Relaxed surfaces of LuVO4 (I41/amd)

Miller indices refer to the conventional cell with roughly a = 7.0 Å, c = 6.2 Å. A slab's termination, or an adsorbate's site, needn't be the most stable one. Unless it was free, the lattice is the bulk crystal's, which may come from another functional.

A (100) slab with F added as an adsorbate (1 F, 6 Lu, 24 O and 6 V atoms, net moment 1 μB), relaxed in r2SCAN with the first 24 atoms held:
37
Lattice="6.215 0 0 0 7.016 0 0 0 24.8786" pbc="T T F"
O 0.409 1.754 6.431
O 5.806 5.262 6.431
O 4.312 0.452 7.562
V 5.459 1.754 7.61
O 4.312 3.056 7.562
O 1.903 3.96 7.562
V 0.756 5.262 7.61
O 1.903 6.564 7.562
Lu 2.297 1.754 7.757
Lu 3.918 5.262 7.757
O 0.285 1.754 8.999
O 5.93 5.262 8.999
O 2.78 1.754 9.883
O 3.435 5.262 9.883
O 4.961 0.44 11.189
Lu 0.75 1.754 11.189
V 3.882 1.754 11.189
O 4.961 3.068 11.189
O 1.254 3.948 11.189
V 2.333 5.262 11.189
Lu 5.465 5.262 11.189
O 1.254 6.576 11.189
O 2.78 1.754 12.496
O 3.435 5.262 12.496
O 0.221 1.784 13.356
O 5.916 5.232 13.411
O 1.695 6.695 14.287
Lu 2.305 1.798 14.617
O 1.817 3.91 14.63
Lu 3.889 5.237 14.683
O 4.275 0.44 14.774
V 5.436 1.732 14.763
V 0.726 5.221 14.787
O 4.283 3.038 14.865
O 0.413 1.69 15.919
O 5.789 5.203 15.964
F 2.385 5.869 16.136

A (100) slab with F added as an adsorbate (1 F, 6 Lu, 24 O and 6 V atoms, net moment 1 μB), relaxed in HSE06+D4 with the first 24 atoms held:
37
Lattice="6.215 0 0 0 7.016 0 0 0 24.8786" pbc="T T F"
O 0.409 1.754 6.431
O 5.806 5.262 6.431
O 4.312 0.452 7.562
V 5.459 1.754 7.61
O 4.312 3.056 7.562
O 1.903 3.96 7.562
V 0.756 5.262 7.61
O 1.903 6.564 7.562
Lu 2.297 1.754 7.757
Lu 3.918 5.262 7.757
O 0.285 1.754 8.999
O 5.93 5.262 8.999
O 2.78 1.754 9.883
O 3.435 5.262 9.883
O 4.961 0.44 11.189
Lu 0.75 1.754 11.189
V 3.882 1.754 11.189
O 4.961 3.068 11.189
O 1.254 3.948 11.189
V 2.333 5.262 11.189
Lu 5.465 5.262 11.189
O 1.254 6.576 11.189
O 2.78 1.754 12.496
O 3.435 5.262 12.496
O 0.209 1.787 13.357
O 5.927 5.228 13.419
O 1.688 6.69 14.276
Lu 2.3 1.805 14.614
O 1.814 3.917 14.618
V 5.429 1.733 14.748
Lu 3.902 5.235 14.679
O 4.283 0.447 14.759
V 0.73 5.212 14.778
O 4.283 3.03 14.852
O 0.388 1.694 15.899
O 5.812 5.193 15.95
F 2.377 5.878 16.108

A (100) slab (6 Lu, 24 O and 6 V atoms), relaxed in r2SCAN:
36
Lattice="6.2178 0 0 0 7.036 0 0 0 24.9005" pbc="T T F"
O 0.405 1.759 7.676
O 5.813 5.277 7.676
O 4.314 0.457 8.812
O 4.314 3.061 8.812
O 1.904 3.975 8.812
O 1.904 6.579 8.812
V 5.461 1.759 8.86
V 0.757 5.277 8.86
Lu 2.298 1.759 9.005
Lu 3.919 5.277 9.005
O 0.284 1.759 10.248
O 5.933 5.277 10.248
O 2.782 1.759 11.144
O 3.436 5.277 11.144
O 4.964 0.445 12.45
Lu 0.751 1.759 12.45
V 3.883 1.759 12.45
O 4.964 3.073 12.45
O 1.254 3.963 12.45
V 2.335 5.277 12.45
Lu 5.467 5.277 12.45
O 1.254 6.591 12.45
O 2.782 1.759 13.757
O 3.436 5.277 13.757
O 0.284 1.759 14.653
O 5.933 5.277 14.653
Lu 2.298 1.759 15.895
Lu 3.919 5.277 15.895
V 5.461 1.759 16.041
V 0.757 5.277 16.041
O 4.314 0.457 16.088
O 4.314 3.061 16.088
O 1.904 3.975 16.088
O 1.904 6.579 16.088
O 0.405 1.759 17.224
O 5.813 5.277 17.224

A (101) slab (6 Lu, 24 O and 6 V atoms), relaxed in r2SCAN:
36
Lattice="5.8666 0 0 -1.6475 5.6306 0 0 0 28.0527" pbc="T T F"
O 3.033 2.592 7.845
O -1.173 4.807 7.845
Lu 1.489 1.083 8.011
O 1.61 5.388 8.379
O -0.137 2.301 8.63
V 4.337 3.344 8.627
V 1.479 5.486 10.029
O 1.724 0.906 10.126
O 4.149 3.485 10.344
O 4.517 0.471 10.794
O 1.278 3.978 10.794
Lu 0.112 2.114 11.129
Lu 3.134 4.246 12.264
O 0.446 0.225 12.668
O 2.019 2.325 12.668
O 4.927 2.902 12.895
V 1.829 0.827 13.448
O 1.543 5.438 13.358
V 4.761 3.027 14.605
O 3.4 4.046 14.695
O 1.663 0.952 15.158
O 4.571 1.53 15.385
O 0.278 3.629 15.385
Lu 1.809 5.239 15.789
Lu 0.611 1.74 16.924
O 2.073 3.383 17.258
O 3.664 5.506 17.258
O 2.441 0.369 17.708
O 4.866 2.948 17.927
V 3.464 3.999 18.024
V 2.253 0.51 19.426
O 0.86 1.553 19.423
O 3.332 4.097 19.674
Lu -0.765 2.772 20.042
O 3.557 1.263 20.207
O 0.249 4.678 20.207

A (310) slab (10 Lu, 40 O and 10 V atoms), relaxed in r2SCAN:
60
Lattice="6.2178 0 0 -3.1089 11.1248 0 0 0 27.7422" pbc="T T F"
O 2.595 10.333 7.659
O 2.025 0.477 8.319
O 3.475 6.757 8.791
V -2.35 10.566 8.755
Lu 0.761 10.448 8.982
O -1.307 9.216 9.163
O 1.155 8.367 9.437
O 2.691 3.459 9.93
V 2.332 7.163 9.912
Lu -0.844 7.226 10.048
O 2.831 11.03 10.093
O 1.194 5.921 10.293
O -1.217 5.069 10.56
O 3.438 0.099 10.978
V 3.857 3.859 11.039
Lu 0.797 3.916 11.18
O 3.369 7.609 11.222
O 5.015 2.616 11.404
O 1.261 1.799 11.82
O -0.342 7.919 12.063
V 2.336 0.542 12.219
Lu 5.458 0.564 12.163
O 2.829 4.324 12.35
O -1.87 10.43 12.638
O 1.847 9.575 12.88
O 0.323 4.604 13.196
V 0.77 8.333 13.299
Lu 3.853 8.343 13.304
O 3.423 0.963 13.455
O 1.851 7.09 13.719
O 4.366 6.26 14.023
O -0.314 1.262 14.287
V -0.77 5.017 14.443
Lu 2.364 5.007 14.438
O -0.323 8.746 14.547
O 4.371 3.774 14.862
O 1.87 2.92 15.104
O 3.389 9.026 15.392
V 0.772 1.683 15.523
Lu 3.869 1.661 15.579
O 0.342 5.43 15.679
O 1.848 0.426 15.922
O 1.203 10.734 16.338
O 2.849 5.741 16.52
Lu -0.797 9.434 16.562
V 2.361 9.49 16.703
O -0.329 2.126 16.764
O 1.217 8.281 17.182
O -1.194 7.429 17.449
O 3.387 2.32 17.649
Lu 0.844 6.123 17.694
V 3.886 6.187 17.83
O -2.691 9.891 17.812
O -1.155 4.983 18.305
O 1.307 4.134 18.58
Lu -0.761 2.901 18.76
V 2.35 2.784 18.987
O 2.743 6.593 18.952
O 1.084 1.747 19.423
O 3.623 3.017 20.083

A (110) slab (6 Lu, 24 O and 6 V atoms), relaxed in r2SCAN:
36
Lattice="5.8666 0 0 -2.5717 5.2729 0 0 0 29.5337" pbc="T T F"
O -0.283 3.267 7.575
O 2.292 4.642 7.575
V 1.005 3.955 8.437
Lu -0.643 1.318 8.678
O 3.265 0.111 9.405
O 1.315 2.526 9.405
O 0.421 0.115 10.144
O 4.16 2.522 10.144
Lu 2.29 1.318 11.002
V -1.929 3.955 11.056
O 2.584 3.526 11.982
O -0.575 4.383 11.982
O 3.862 0.879 12.585
O 0.719 1.758 12.585
V -0.643 1.318 13.513
Lu 1.005 3.955 13.535
O -0.854 2.734 14.444
O 2.863 5.176 14.444
O 2.079 2.734 15.089
O -0.07 5.176 15.089
V 2.29 1.318 16.021
Lu -1.929 3.955 15.998
O 0.928 0.879 16.948
O 3.652 1.758 16.948
O -0.35 3.526 17.552
O 2.359 4.383 17.552
Lu -0.643 1.318 18.531
V 1.005 3.955 18.478
O 3.354 0.115 19.39
O 1.227 2.522 19.39
O 0.332 0.111 20.129
O 4.249 2.526 20.129
Lu 2.29 1.318 20.856
V -1.929 3.955 21.097
O 2.65 3.267 21.958
O -0.641 4.642 21.958
